Relaxed surfaces of MgBi2O6 (P-31m)

Miller indices refer to the conventional cell with roughly a = 5.5 Å, c = 4.7 Å. A slab's termination, or an adsorbate's site, needn't be the most stable one. Unless it was free, the lattice is the bulk crystal's, which may come from another functional.

A (0001) slab (6 Bi, 3 Mg and 18 O atoms), relaxed in r2SCAN:
27
Lattice="5.6217 0 0 -2.8109 4.8685 0 0 0 26.0249" pbc="T T F"
O 3.733 0 7.232
O 0.944 1.636 7.232
O -1.867 3.233 7.232
Bi 2.811 1.623 8.249
Bi 0 3.246 8.249
Mg 0 0 8.258
O 1.888 0 9.269
O -0.944 1.635 9.269
O 1.867 3.234 9.269
O 3.735 0 11.994
O 0.944 1.634 11.994
O -1.867 3.234 11.994
Mg 0 0 13.012
Bi 2.811 1.623 13.012
Bi 0 3.246 13.012
O 1.887 0 14.031
O -0.944 1.634 14.031
O 1.867 3.234 14.031
O 3.734 0 16.756
O 0.944 1.635 16.756
O -1.867 3.234 16.756
Mg 0 0 17.767
Bi 2.811 1.623 17.776
Bi 0 3.246 17.776
O 1.889 0 18.793
O -0.944 1.636 18.793
O 1.867 3.233 18.793
